Relaxed surfaces of Bi3In2Ga3O12 (Ia-3d)

Miller indices refer to the conventional cell with roughly a = 12.8 Å. A slab's termination, or an adsorbate's site, needn't be the most stable one. Unless it was free, the lattice is the bulk crystal's, which may come from another functional.

A (210) slab (48 Bi, 48 Ga, 32 In and 192 O atoms), relaxed in r2SCAN with the first 120 atoms held:
320
Lattice="12.8377 0 0 0 28.706 0 0 0 25.9518" pbc="T T F"
O 5.69 6.275 11.04
O 8.899 8.082 11.036
O 0.729 20.628 11.04
O 10.357 22.435 11.036
O 7.632 10.732 11.097
O 11.624 25.085 11.097
O 0.729 6.993 11.399
O 5.69 21.346 11.399
O 12.436 4.282 11.46
O 6.821 18.635 11.46
Bi 1.605 2.871 11.569
Ga 4.814 2.871 11.569
Bi 8.024 2.871 11.569
Ga 11.233 2.871 11.569
Bi 3.209 6.459 11.569
Ga 9.628 6.459 11.569
In 3.209 10.047 11.569
In 9.628 10.047 11.569
Bi 3.209 13.635 11.569
Ga 9.628 13.635 11.569
Ga 1.605 17.224 11.569
Bi 4.814 17.224 11.569
Ga 8.024 17.224 11.569
Bi 11.233 17.224 11.569
Bi 3.209 20.812 11.569
Ga 9.628 20.812 11.569
In 3.209 24.4 11.569
In 9.628 24.4 11.569
Bi 3.209 27.988 11.569
Ga 9.628 27.988 11.569
O 12.436 1.459 11.678
O 5.69 13.101 11.739
O 6.821 15.812 11.678
O 0.729 27.454 11.739
O 11.624 9.362 12.042
O 7.632 23.715 12.042
O 10.357 12.012 12.102
O 0.729 13.82 12.099
O 8.899 26.365 12.102
O 5.69 28.173 12.099
O 3.611 1.676 12.329
O 8.415 5.269 12.319
Bi 0 11.482 12.287
Ga 6.419 11.482 12.287
O 2.808 16.029 12.329
O 10.842 19.622 12.319
Ga 0 25.835 12.287
Bi 6.419 25.835 12.287
O 5.205 10.08 12.401
O 1.214 24.433 12.401
O 6.017 3.63 12.764
O 2.48 11.653 12.821
O 0.402 17.983 12.764
O 3.939 26.006 12.821
O 10.03 2.98 12.981
O 1.996 4.909 13.038
In 0 5.741 13.004
In 6.419 5.741 13.004
O 10.842 6.573 12.971
O 2.808 8.502 13.028
O 9.227 17.333 12.981
O 4.423 19.263 13.038
In 0 20.094 13.004
In 6.419 20.094 13.004
O 8.415 20.926 12.971
O 3.611 22.855 13.028
O 6.821 7.852 13.245
O 8.899 14.183 13.188
O 12.436 22.205 13.245
O 10.357 28.536 13.188
O 7.632 1.402 13.608
O 11.624 15.755 13.608
Bi 0 0 13.722
Ga 6.419 0 13.722
O 4.423 6.214 13.69
O 9.227 9.807 13.68
Ga 0 14.353 13.722
Bi 6.419 14.353 13.722
O 1.996 20.567 13.69
O 10.03 24.16 13.68
O 7.148 12.016 13.91
O 3.939 13.824 13.906
O 12.109 26.369 13.91
O 2.48 28.177 13.906
O 1.214 2.121 13.967
O 5.205 16.474 13.967
O 0.402 10.023 14.33
O 12.109 12.734 14.269
O 6.017 24.376 14.33
O 7.148 27.087 14.269
In 3.209 1.435 14.44
In 9.628 1.435 14.44
Ga 3.209 5.024 14.44
Bi 9.628 5.024 14.44
Ga 1.605 8.612 14.44
Bi 4.814 8.612 14.44
Ga 8.024 8.612 14.44
Bi 11.233 8.612 14.44
Ga 3.209 12.2 14.44
Bi 9.628 12.2 14.44
In 3.209 15.788 14.44
In 9.628 15.788 14.44
Ga 3.209 19.377 14.44
Bi 9.628 19.377 14.44
Bi 1.605 22.965 14.44
Ga 4.814 22.965 14.44
Bi 8.024 22.965 14.44
Ga 11.233 22.965 14.44
Ga 3.209 26.553 14.44
Bi 9.628 26.553 14.44
O 0.402 7.2 14.549
O 6.017 21.553 14.549
O 12.109 4.489 14.61
O 7.148 18.842 14.61
O 5.205 0.75 14.912
O 1.214 15.103 14.912
O 3.939 3.4 14.973
O 7.148 5.208 14.969
O 2.48 17.753 14.973
O 12.109 19.561 14.969
O 4.717 7.606 7.285
O 1.701 21.959 7.285
O 8.273 9.321 7.379
O 3.786 12.143 7.359
O 10.983 23.674 7.379
O 2.633 26.496 7.359
O 8.682 2.86 7.515
In 6.411 8.567 7.484
O 12.264 10.698 7.452
O 10.574 17.213 7.515
In 0.008 22.92 7.484
O 6.993 25.051 7.452
O 3.676 2.469 7.863
O 2.464 9.316 7.893
O 2.743 16.822 7.863
O 3.955 23.67 7.893
Bi 6.569 2.764 8.009
O 11.618 4.305 7.981
Bi 12.688 17.117 8.009
O 7.638 18.658 7.981
In 0.526 9.247 8.244
O 10.032 12.762 8.177
In 5.892 23.6 8.244
O 9.224 27.115 8.177
O 7.213 0.629 8.283
Ga 12.673 2.869 8.321
O 5.296 4.806 8.322
O 12.044 14.982 8.283
Ga 6.583 17.222 8.321
O 1.123 19.159 8.322
O 12.205 1.214 8.418
Bi 2.04 11.917 8.378
O 7.051 15.567 8.418
Bi 4.379 26.27 8.378
Bi 9.35 0.591 8.558
Ga 3.481 7.926 8.563
Bi 9.907 14.945 8.558
Ga 2.938 22.279 8.563
In 3.311 4.38 8.704
Bi 9.482 8.181 8.716
Ga 4.898 11.572 8.688
Ga 11.295 11.556 8.719
In 3.107 18.733 8.704
Bi 9.775 22.534 8.716
Ga 1.521 25.925 8.688
Ga 7.962 25.909 8.719
Ga 3.308 1.085 8.848
In 9.638 4.175 8.758
O 6.207 12.817 8.769
Ga 3.111 15.438 8.848
In 9.619 18.528 8.758
O 0.212 27.17 8.769
O 7.351 7.182 8.862
O 5.861 10.038 8.904
Bi 8.071 11.667 8.925
O 11.906 21.535 8.862
O 0.558 24.391 8.904
Bi 11.186 26.02 8.925
O 2.578 6.343 9.048
O 3.841 20.696 9.048
O 1.251 3.69 9.124
O 5.168 18.043 9.124
O 2.021 14.02 9.214
O 4.398 28.373 9.214
O 12.137 8.011 9.288
O 7.12 22.364 9.288
Ga 6.422 5.677 9.436
Ga 12.835 20.03 9.436
O 10.095 10.217 9.486
O 9.162 24.57 9.486
O 7.622 4.248 9.575
Bi 12.652 5.695 9.559
O 11.634 18.601 9.575
Bi 6.604 20.048 9.559
O 10.379 5.815 9.973
O 3.491 11.625 10.031
O 12.467 12.24 9.986
O 8.878 20.168 9.973
O 2.928 25.978 10.031
O 6.789 26.593 9.986
In 12.805 0.059 10.09
O 2.008 0.887 10.095
In 12.83 14.321 10.131
In 6.451 14.412 10.09
O 4.41 15.24 10.095
In 6.427 28.674 10.131
O 10.06 2.721 10.191
O 8.376 13.451 10.234
O 9.196 17.074 10.191
O 10.881 27.804 10.234
O 5.883 2.075 10.259
O 0.535 16.428 10.259
O 3.999 8.408 10.367
O 2.419 22.761 10.367
O 1.233 9.866 10.569
O 5.186 24.219 10.569
O 8.492 0.447 10.677
O 10.765 14.8 10.677
O 3.57 4.042 10.811
O 2.849 18.395 10.811
Bi 6.311 8.606 10.924
Bi 0.108 22.959 10.924
Ga 12.833 8.582 10.972
Ga 6.423 22.935 10.972
O 11.615 1.565 15.21
Ga 0.034 2.865 15.161
O 9.251 7.43 15.174
O 7.642 15.918 15.21
Ga 6.385 17.218 15.161
O 10.005 21.783 15.174
O 4.333 11.017 15.287
O 2.086 25.37 15.287
Bi 6.536 2.848 15.533
Bi 12.721 17.201 15.533
O 6.848 9.383 15.634
O 12.408 23.736 15.634
O 1.901 12.401 15.744
O 10.063 14.157 15.707
O 4.518 26.754 15.744
O 9.193 28.51 15.707
O 8.974 3.087 15.776
O 2.838 8.671 15.767
O 10.282 17.44 15.776
O 3.581 23.024 15.767
O 10.866 10.504 15.896
In 12.816 11.442 15.944
In 6.439 11.557 15.91
O 5.887 13.604 15.894
O 8.391 24.857 15.896
In 6.441 25.795 15.944
In 12.818 25.91 15.91
O 0.532 27.957 15.894
O 2.6 5.581 16.123
O 3.818 19.934 16.123
O 5.257 7.241 16.438
O 1.162 21.594 16.438
Bi 0.125 5.718 16.5
O 8.463 11.774 16.527
Bi 6.294 20.071 16.5
O 10.793 26.127 16.527
O 2.797 1.292 16.557
O 0.97 3.544 16.591
Ga 6.414 5.745 16.61
O 3.622 15.645 16.557
O 5.449 17.897 16.591
Ga 0.005 20.098 16.61
O 10.392 5.271 16.917
O 11.577 7.798 16.85
O 8.864 19.624 16.917
O 7.679 22.151 16.85
O 6.862 1.334 17.077
Bi 3.09 3.417 17.095
O 5.549 4.187 17.054
Ga 9.472 10.426 17.089
Bi 1.381 14.219 17.051
O 12.395 15.687 17.077
Bi 3.329 17.77 17.095
O 0.87 18.54 17.054
Ga 9.784 24.779 17.089
Bi 5.038 28.573 17.051
Ga 10.006 3.522 17.221
Ga 9.25 17.875 17.221
In 9.496 7.175 17.295
In 3.221 7.298 17.294
O 12.434 13.034 17.26
Ga 4.876 14.3 17.325
Ga 11.07 14.343 17.285
In 9.76 21.528 17.295
In 3.198 21.651 17.294
O 6.823 27.387 17.26
Ga 1.543 28.653 17.325
Ga 8.187 28.696 17.285
Bi 3.469 10.995 17.447
Bi 2.949 25.348 17.447
O 0.676 10.256 17.545
O 5.743 24.609 17.545
Bi 11.275 0.457 17.641
Ga 0.16 8.612 17.649
Bi 7.981 14.81 17.641
Ga 6.259 22.965 17.649
O 5.603 10.779 17.695
O 0.816 25.133 17.695
O 7.605 6.512 17.751
O 3.605 13.061 17.807
O 11.652 20.865 17.751
O 2.814 27.414 17.807
O 1.216 7.18 17.986
Bi 6.217 8.68 18.02
O 5.203 21.533 17.986
Bi 0.202 23.033 18.02
O 9.138 9.054 18.113
O 10.119 23.407 18.113
O 11.042 2.53 18.166
O 8.215 16.883 18.166
O 0.399 0.574 18.543
O 6.02 14.927 18.543
O 9.373 0.079 18.617
O 4.19 8.489 18.617
O 9.884 14.432 18.617
O 2.229 22.842 18.617

A (100) slab (24 Bi, 24 Ga, 16 In and 96 O atoms), relaxed in r2SCAN with the first 60 atoms held:
160
Lattice="12.8377 0 0 0 12.8377 0 0 0 27.2977" pbc="T T F"
O 7.632 2.48 11.643
O 5.205 3.939 11.643
O 11.624 8.899 11.643
O 1.214 10.357 11.643
Bi 1.605 0 12.044
Ga 4.814 0 12.044
Bi 8.024 0 12.044
Ga 11.233 0 12.044
In 3.209 3.209 12.044
In 9.628 3.209 12.044
Ga 1.605 6.419 12.044
Bi 4.814 6.419 12.044
Ga 8.024 6.419 12.044
Bi 11.233 6.419 12.044
In 3.209 9.628 12.044
In 9.628 9.628 12.044
O 1.214 2.48 12.446
O 11.624 3.939 12.446
O 5.205 8.899 12.446
O 7.632 10.357 12.446
O 10.03 1.214 12.773
O 2.808 5.205 12.773
O 9.227 7.632 12.773
O 3.611 11.624 12.773
O 6.017 0.729 13.258
O 6.821 5.69 13.258
O 0.402 7.148 13.258
O 12.436 12.109 13.258
Ga 0 3.209 13.649
Bi 6.419 3.209 13.649
Bi 0 9.628 13.649
Ga 6.419 9.628 13.649
O 3.939 2.808 14.04
O 8.899 3.611 14.04
O 2.48 9.227 14.04
O 10.357 10.03 14.04
O 1.996 0.402 14.525
O 10.842 6.017 14.525
O 4.423 6.821 14.525
O 8.415 12.436 14.525
O 12.109 1.996 14.852
O 0.729 4.423 14.852
O 7.148 8.415 14.852
O 5.69 10.842 14.852
In 0 0 15.254
In 6.419 0 15.254
Ga 3.209 1.605 15.254
Bi 9.628 1.605 15.254
Bi 3.209 4.814 15.254
Ga 9.628 4.814 15.254
In 0 6.419 15.254
In 6.419 6.419 15.254
Ga 3.209 8.024 15.254
Bi 9.628 8.024 15.254
Bi 3.209 11.233 15.254
Ga 9.628 11.233 15.254
O 7.148 1.996 15.655
O 5.69 4.423 15.655
O 12.109 8.415 15.655
O 0.729 10.842 15.655
O 2.84 3.699 7.347
Bi 12.811 9.575 7.438
Ga 1.086 3.349 7.553
O 8.932 2.818 7.723
O 10.805 8.893 7.664
O 2.3 10.035 7.799
O 0.991 1.598 7.867
O 10.882 0.319 8.222
O 12.569 4.333 8.186
O 8.46 6.765 8.196
O 1.983 6.257 8.262
O 4.414 12.493 8.277
O 5.569 8.314 8.581
O 7.303 11.027 8.577
Ga 9.731 1.617 8.785
Bi 9.331 4.616 8.774
Ga 3.095 4.87 8.779
Ga 9.774 7.91 8.824
Ga 3.153 11.257 8.837
In 6.41 0.038 8.936
In 12.817 0.121 8.886
Bi 3.408 1.551 8.945
In 0.045 6.298 8.937
In 6.51 6.475 8.914
Bi 3.317 8.123 8.857
Bi 9.484 11.256 8.915
O 0.513 8.406 9.147
O 12.385 10.867 9.089
O 5.649 1.97 9.277
O 7.244 4.531 9.38
O 4.511 5.858 9.372
O 8.48 0.407 9.556
O 1.987 12.524 9.614
O 10.974 6.722 9.65
O 9.015 9.202 9.987
O 10.441 2.834 10.09
O 2.477 3.612 10.055
O 3.946 10.082 10.073
Bi 6.412 9.633 10.167
Ga 6.424 3.223 10.382
Ga 12.83 9.636 10.461
Bi 12.763 3.239 10.58
O 12.458 0.769 10.875
O 0.409 5.569 10.905
O 6.805 7.163 10.901
O 6.042 12.15 10.891
O 2.756 7.651 11.227
O 10.104 11.589 11.203
O 3.618 1.215 11.291
O 9.256 5.21 11.388
O 2.009 6.804 15.911
O 10.823 12.473 15.883
O 4.425 0.434 16.083
O 8.363 5.939 16.086
O 2.475 2.795 16.414
O 10.362 3.637 16.429
O 4.066 9.233 16.429
O 8.852 10.011 16.435
Bi 6.353 9.514 16.676
Ga 6.436 3.224 16.825
Ga 0.013 9.632 16.948
Bi 0.034 3.306 17.122
O 6.067 7.243 17.215
O 6.753 12.2 17.25
O 0.433 0.535 17.316
O 12.425 5.714 17.251
O 3.731 5.191 17.601
O 9.208 1.229 17.685
O 9.998 7.613 17.755
O 1.365 8.859 17.906
O 11.565 10.438 17.994
O 2.954 11.561 18.008
O 5.205 2.716 18.178
O 7.678 3.728 18.182
In 3.109 3.297 18.346
Bi 4.83 0.075 18.423
Ga 7.975 0.16 18.447
In 9.776 3.161 18.371
Ga 4.805 6.424 18.445
Bi 8.048 6.367 18.402
In 9.722 9.669 18.359
Ga 11.189 6.364 18.543
In 3.286 9.522 18.46
Ga 1.714 0.037 18.648
Bi 1.355 6.547 18.57
Bi 11.609 0.058 18.668
O 1.29 4.144 18.736
O 11.611 2.317 18.774
O 2.991 1.306 19.029
O 9.879 5.155 19.057
O 3.773 7.708 19.218
O 7.948 8.782 19.201
O 5.308 10.569 19.231
O 8.5 11.394 19.312
O 6.008 5.45 19.459
Ga 7.037 10.301 19.534
O 6.905 1.109 19.603
O 12.437 6.999 19.653
O 0.444 12.478 19.846
Bi 6.418 3.263 19.86

A (211) slab (24 Bi, 24 Ga, 16 In and 96 O atoms), relaxed in r2SCAN with the first 66 atoms held:
160
Lattice="11.1178 0 0 0 18.1553 0 0 0 25.467" pbc="T T F"
O 9.776 3.643 10.636
O 4.218 5.435 10.636
O 6.9 3.739 10.691
O 1.341 5.338 10.691
O 4.596 12.489 10.769
O 10.155 14.744 10.769
O 9.217 0.896 11.031
O 3.658 8.182 11.031
Bi 2.779 3.404 11.161
Bi 8.338 5.674 11.161
Ga 2.779 12.482 11.161
Ga 8.338 14.751 11.161
O 3.658 1.127 11.432
O 9.217 7.95 11.432
O 8.375 11.004 11.627
O 2.816 16.228 11.627
In 1.853 0 11.816
In 7.412 0 11.816
Ga 10.191 2.269 11.816
Ga 4.632 6.808 11.816
In 1.853 9.078 11.816
In 7.412 9.078 11.816
Ga 10.191 11.347 11.816
Ga 4.632 15.886 11.816
O 0.89 1.927 12.005
O 6.449 7.151 12.005
O 5.607 10.205 12.199
O 0.048 17.028 12.199
Ga 6.485 3.404 12.471
Ga 0.926 5.674 12.471
Bi 6.485 12.482 12.471
Bi 0.926 14.751 12.471
O 0.048 9.973 12.6
O 5.607 17.26 12.6
O 4.669 3.412 12.862
O 10.228 5.666 12.862
O 2.365 12.817 12.94
O 7.923 14.416 12.94
O 10.606 12.721 12.996
O 5.047 14.512 12.996
O 6.912 1.695 13.062
O 1.353 7.382 13.062
O 1.901 4.307 13.268
O 7.46 4.77 13.268
O 9.764 2.612 13.591
O 4.205 6.466 13.591
O 2.816 9.877 13.579
O 8.375 17.356 13.579
Bi 4.632 1.135 13.781
Bi 10.191 7.943 13.781
Ga 4.632 10.212 13.781
Ga 10.191 17.021 13.781
O 2.352 0.232 13.907
O 7.911 8.846 13.907
Bi 0.926 2.269 14.436
In 3.706 4.539 14.436
In 9.265 4.539 14.436
Bi 6.485 6.808 14.436
Bi 0.926 11.347 14.436
O 5.047 11.921 14.381
In 3.706 13.616 14.436
In 9.265 13.616 14.436
O 10.606 15.312 14.381
Bi 6.485 15.886 14.436
O 7.923 11.921 14.492
O 2.365 15.312 14.492
O 1.023 12.478 7.67
O 6.581 14.755 7.67
Ga 2.798 12.666 7.764
Ga 8.357 14.567 7.764
O 3.437 11.023 7.966
O 9.329 13.107 7.98
O 3.77 14.126 7.98
O 8.996 16.21 7.966
O 10.103 1.315 8.362
O 4.544 7.762 8.362
O 6.175 11.644 8.599
O 0.616 15.589 8.599
Bi 0.833 10.41 8.748
Bi 6.392 16.822 8.748
O 9.932 9.435 8.788
O 4.373 17.798 8.788
Ga 0.67 1.466 8.937
O 1.288 3.151 8.913
O 6.847 5.926 8.913
Ga 6.228 7.612 8.937
In -0.001 13.642 9.11
In 5.558 13.591 9.11
O 4.337 2.827 9.237
O 9.896 6.25 9.237
Bi 8.296 11.369 9.21
Bi 2.737 15.864 9.21
In 5.532 4.433 9.337
In 11.091 4.644 9.337
Bi 8.378 2.116 9.398
Bi 2.819 6.962 9.398
Bi 4.706 10.432 9.623
Bi 10.265 16.8 9.623
O 1.413 0.028 9.654
O 6.972 9.049 9.654
Ga 4.647 1.084 9.845
Ga 10.205 7.993 9.845
O 6.562 0.822 9.988
O 1.003 8.255 9.988
O 10.739 11.735 10.057
O 5.18 15.498 10.057
O 7.502 13.41 10.196
O 1.943 13.823 10.196
O 2.263 10.792 10.542
O 7.822 16.441 10.542
O 10.73 0.304 14.778
O 5.171 8.774 14.778
Bi 8.378 1.196 15.085
Bi 2.819 7.882 15.085
Ga 8.295 10.22 15.116
Ga 2.736 17.013 15.116
O 3.233 2.569 15.199
O 8.792 6.509 15.199
O 10.091 9.831 15.228
O 4.533 17.402 15.228
O 10.983 4.35 15.74
O 5.424 4.728 15.74
O 2.612 12.281 15.707
O 10.82 12.916 15.657
O 5.261 14.317 15.657
O 8.171 14.952 15.707
O 6.142 1.605 15.791
O 0.583 7.472 15.791
O 8.304 3.297 15.923
O 2.745 5.781 15.923
Bi 6.264 12.528 16.403
Bi 0.705 14.705 16.403
Ga 6.527 3.341 16.466
Ga 0.968 5.736 16.466
O 7.212 10.383 16.559
O 1.653 16.85 16.559
O 1.007 1.743 16.748
O 6.566 7.335 16.748
In 5.586 9.182 16.872
O 1.197 10.452 16.915
Ga 2.991 10.852 16.87
Ga 8.55 16.381 16.87
O 6.756 16.781 16.915
In 0.027 18.051 16.872
In 5.346 0.046 17.047
O 9.06 0.094 16.958
O 3.501 8.984 16.958
In 10.905 9.031 17.047
Ga 2.823 2.152 17.073
Ga 8.381 6.926 17.073
O 4.743 11.266 17.343
O 10.302 15.967 17.343
O 3.7 0.779 17.833
O 9.259 8.298 17.833
O 2.906 3.78 17.859
Bi 10.07 4.048 17.859
Bi 4.512 5.03 17.859
O 8.465 5.298 17.859
O 5.863 3.488 18.128
O 0.305 5.59 18.128

A (332) slab (48 Bi, 48 Ga, 32 In and 192 O atoms), relaxed in r2SCAN with the first 120 atoms held:
320
Lattice="18.1553 0 0 0 21.289 0 0 0 27.4608" pbc="T T F"
O 5.338 6.742 11.635
O 12.817 17.387 11.635
O 6.234 3.698 11.702
O 16.228 8.487 11.723
O 11.921 14.343 11.702
O 1.927 19.131 11.723
O 3.643 0.458 11.816
O 14.512 11.103 11.816
O 14.744 0.063 11.886
O 3.412 10.708 11.886
Ga 7.943 4.355 12.02
Bi 17.021 4.355 12.02
O 11.69 4.82 11.975
Bi 1.135 14.999 12.02
Ga 10.212 14.999 12.02
O 6.466 15.464 11.975
Bi 2.269 2.419 12.362
Bi 11.347 2.419 12.362
In 0 7.741 12.362
In 9.078 7.741 12.362
Bi 6.808 13.064 12.362
Bi 15.886 13.064 12.362
In 0 18.386 12.362
In 9.078 18.386 12.362
O 11.69 0.019 12.749
Ga 7.943 0.484 12.704
Bi 17.021 0.484 12.704
O 6.466 10.663 12.749
Bi 1.135 11.128 12.704
Ga 10.212 11.128 12.704
O 14.744 4.775 12.838
O 3.412 15.419 12.838
O 3.643 4.38 12.908
O 14.512 15.025 12.908
O 6.234 1.14 13.022
O 1.927 6.996 13.001
O 11.921 11.785 13.022
O 16.228 17.641 13.001
O 12.817 8.74 13.089
O 5.338 19.385 13.089
Ga 5.674 7.258 13.388
Bi 14.751 7.258 13.388
O 9.877 9.448 13.422
Bi 3.404 17.902 13.388
Ga 12.482 17.902 13.388
O 8.278 20.093 13.422
O 9.309 1.439 13.525
O 0.896 4.088 13.527
O 8.846 12.083 13.525
O 17.26 14.732 13.527
O 17.028 6.359 13.584
O 4.307 8.498 13.603
O 1.127 17.004 13.584
O 13.848 19.143 13.603
In 4.539 0 13.73
In 13.616 0 13.73
Ga 2.269 5.322 13.73
Ga 11.347 5.322 13.73
O 7.382 7.92 13.692
In 4.539 10.644 13.73
In 13.616 10.644 13.73
Ga 6.808 15.967 13.73
Ga 15.886 15.967 13.73
O 10.773 18.565 13.692
O 16.46 2.724 13.768
O 1.695 13.369 13.768
O 13.385 2.146 13.858
O 7.95 4.285 13.876
O 9.973 6.557 13.933
O 0.232 9.206 13.936
O 4.77 12.791 13.858
O 10.205 14.93 13.876
O 8.182 17.201 13.933
O 17.924 19.85 13.936
O 0.8 1.196 14.038
O 17.356 11.841 14.038
Bi 5.674 3.387 14.073
Ga 14.751 3.387 14.073
Ga 3.404 14.031 14.073
Bi 12.482 14.031 14.073
O 3.739 1.904 14.372
O 15.312 9.504 14.439
O 14.416 12.549 14.372
O 2.844 20.149 14.439
O 11.004 3.648 14.46
O 7.151 14.293 14.46
O 5.666 5.869 14.623
O 12.721 6.264 14.553
O 12.489 16.514 14.623
O 5.435 16.909 14.553
O 2.612 10.626 14.712
O 15.543 21.27 14.712
Bi 7.943 10.161 14.757
Ga 17.021 10.161 14.757
Ga 1.135 20.805 14.757
Bi 10.212 20.805 14.757
In 0 2.903 15.099
In 9.078 2.903 15.099
Bi 2.269 8.225 15.099
Bi 11.347 8.225 15.099
In 0 13.548 15.099
In 9.078 13.548 15.099
Bi 6.808 18.87 15.099
Bi 15.886 18.87 15.099
Bi 7.943 6.29 15.441
Ga 17.021 6.29 15.441
Ga 1.135 16.934 15.441
Bi 10.212 16.934 15.441
O 2.612 5.825 15.486
O 15.543 16.469 15.486
O 12.721 10.186 15.645
O 5.666 10.581 15.575
O 5.435 20.831 15.645
O 12.489 21.226 15.575
O 7.151 2.158 15.738
O 11.004 12.802 15.738
O 14.416 3.902 15.826
O 15.312 6.946 15.759
O 3.739 14.547 15.826
O 2.844 17.591 15.759
O 12.065 0.272 7.45
O 14.459 14.557 7.493
Ga 10.465 20.789 7.621
Bi 15.146 16.478 7.693
O 13.049 18.442 7.833
O 14.082 7.778 7.888
O 10.117 19.08 7.896
O 8.993 0.391 8.127
O 17.061 15.816 8.143
O 16.615 12.379 8.253
In 13.703 20.348 8.312
O 11.063 7.427 8.414
In 13.991 9.77 8.361
O 13.72 11.754 8.437
O 17.448 0.386 8.511
O 8.285 5.397 8.484
Ga 15.002 13.167 8.5
Bi 12.373 2.261 8.629
O 10.336 3.304 8.562
Ga 6.921 4.278 8.72
Ga 12.747 6.816 8.668
Ga 11.041 14.617 8.728
O 9.238 14.726 8.76
O 0.124 18.689 8.806
O 11.083 12.819 8.917
O 14.228 0.975 8.955
O 7.015 2.539 8.973
O 12.677 5.047 9.042
O 12.315 15.766 9.084
O 15.433 19.496 9.081
O 5.514 5.282 9.178
Bi 11.555 18.031 9.211
Ga 17.197 20.041 9.278
O 2.629 20.186 9.3
Bi 10.225 9.19 9.418
O 15.745 9.544 9.361
In 9.011 1.984 9.511
Bi 1.987 18.185 9.475
Bi 8.009 20.07 9.528
Bi 10.116 5.159 9.594
In 18.014 12.616 9.616
In 18.067 1.837 9.667
Bi 15.911 7.222 9.691
In 9.143 12.656 9.78
Bi 6.634 7.232 9.928
O 12.436 9.68 9.903
Ga 17.062 15.973 9.93
O 15.223 16.601 10
O 11.082 1.157 10.142
Ga 1.268 5.37 10.182
O 2.861 6.065 10.238
O 7.332 11.812 10.244
Bi 7.855 15.962 10.245
O 12.646 19.851 10.17
O 0.707 3.66 10.275
O 5.463 9.153 10.289
O 14.416 13.607 10.312
O 2.452 15.291 10.259
O 5.892 20.371 10.274
O 15.59 5.193 10.388
Bi 12.643 12.111 10.485
O 1.702 12.348 10.498
Ga 14.712 1.454 10.645
O 3.732 2.845 10.605
O 13.667 7.163 10.618
Bi 5.466 1.446 10.667
O 18.032 6.39 10.69
O 8.186 8.87 10.712
O 17.335 14.268 10.717
O 13.309 2.697 10.83
Ga 3.454 12.238 10.839
O 4.823 13.351 10.827
O 9.849 19.683 10.83
O 8.101 0.564 10.85
O 16.389 2.234 10.928
In 4.452 4.797 10.932
O 10.172 11.115 10.857
In 13.585 15.528 10.942
Ga 2.301 20.804 10.941
In 13.592 4.83 10.968
Ga 6.822 10.182 10.952
Ga 15.95 10.198 11.032
In 4.343 15.462 10.995
O 0.158 16.832 10.953
O 7.416 18.163 10.978
Ga 11.318 20.792 11.019
O 9.271 3.471 11.11
O 10.744 7.962 11.067
O 4.443 17.563 11.081
O 0.95 0.811 11.186
O 9.615 16.58 11.248
Bi 14.815 18.913 11.215
O 17.058 19.882 11.22
O 8.132 6.093 11.348
Ga 12.504 8.437 11.317
O 17.315 11.402 11.252
O 8.745 14.083 11.318
Ga 5.68 18.887 11.315
Bi 3.27 8.36 11.364
O 1.25 9.177 11.419
O 10.327 1.468 16.041
Ga 3.427 2.207 16.144
Bi 12.347 2.284 16.097
O 17.21 4.552 16.113
Ga 14.757 13.046 16.146
O 17.823 17.85 16.143
O 7.981 12.052 16.24
Bi 5.737 13.021 16.246
O 0.537 15.353 16.213
O 8.237 20.532 16.209
O 10.028 9.833 16.275
Ga 6.872 0.446 16.429
O 1.666 2.683 16.394
O 0.194 7.174 16.351
Ga 2.24 11.142 16.442
O 13.521 14.37 16.38
Ga 15.899 0.462 16.508
In 4.514 5.815 16.492
In 13.53 5.848 16.529
O 7.311 8.41 16.533
Ga 11.378 11.129 16.519
O 16.493 13.771 16.483
O 9.235 15.102 16.508
In 4.508 16.406 16.519
In 13.421 16.472 16.466
O 4.231 7.948 16.631
O 17.178 10.081 16.61
O 0.772 12.251 16.631
O 13.901 18.582 16.634
Ga 12.532 19.695 16.621
O 1.095 20.818 16.604
O 17.263 1.775 16.748
O 8.257 17.666 16.744
O 4.59 3.482 16.843
O 8.955 4.254 16.771
Ga 5.634 9.19 16.816
Bi 14.544 9.199 16.794
O 12.81 7.8 16.856
O 10.78 19.585 16.963
Bi 3.566 19.823 16.975
O 6.513 5.451 17.073
O 5.338 18.327 17.149
O 14.541 1.491 17.172
O 11.939 4.579 17.223
O 9.784 6.984 17.186
O 14.97 11.563 17.187
Bi 16.933 15.971 17.216
O 11.529 16.642 17.202
O 16.41 20.121 17.216
Ga 10.345 5.275 17.279
O 2.004 9.488 17.319
O 3.568 12.083 17.291
Bi 15.711 3.413 17.533
O 6.146 15.332 17.461
Ga 7.984 15.961 17.531
O 3.358 0.965 17.558
In 0.065 19.278 17.681
Bi 6.834 3.423 17.77
In 8.989 8.808 17.794
In 8.936 19.318 17.845
Bi 1.038 5.485 17.867
Bi 17.087 11.863 17.933
Bi 1.148 1.455 18.043
In 18.089 8.66 17.95
Bi 11.065 13.749 17.986
O 6.667 1.1 18.1
O 11.706 11.747 18.161
Ga 8.119 11.893 18.183
Bi 2.478 13.903 18.249
O 14.592 5.362 18.282
O 3.599 5.597 18.418
O 6.355 12.438 18.38
O 3.237 16.168 18.377
O 16.093 8.106 18.488
O 5.151 9.669 18.506
O 2.005 19.115 18.544
Ga 15.998 6.366 18.741
O 9.202 13.244 18.655
O 0.16 17.208 18.701
Ga 1.964 17.316 18.732
Ga 3.669 3.828 18.792
Bi 3.295 8.384 18.831
O 1.258 7.341 18.899
O 8.37 10.259 18.949
O 1.986 3.218 19.047
O 17.363 5.248 18.977
Ga 5.924 18.767 18.961
O 4.642 20.179 19.024
In 4.913 0.875 19.1
In 4.625 11.586 19.149
O 7.538 19.555 19.207
O 18.071 10.253 19.334
O 7.983 16.117 19.318
O 5.004 2.866 19.573
O 1.039 12.853 19.565
O 3.971 13.491 19.628
Ga 1.388 11.145 19.84
Bi 6.069 15.455 19.768
O 2.987 10.372 20.01
O 5.381 17.376 19.968
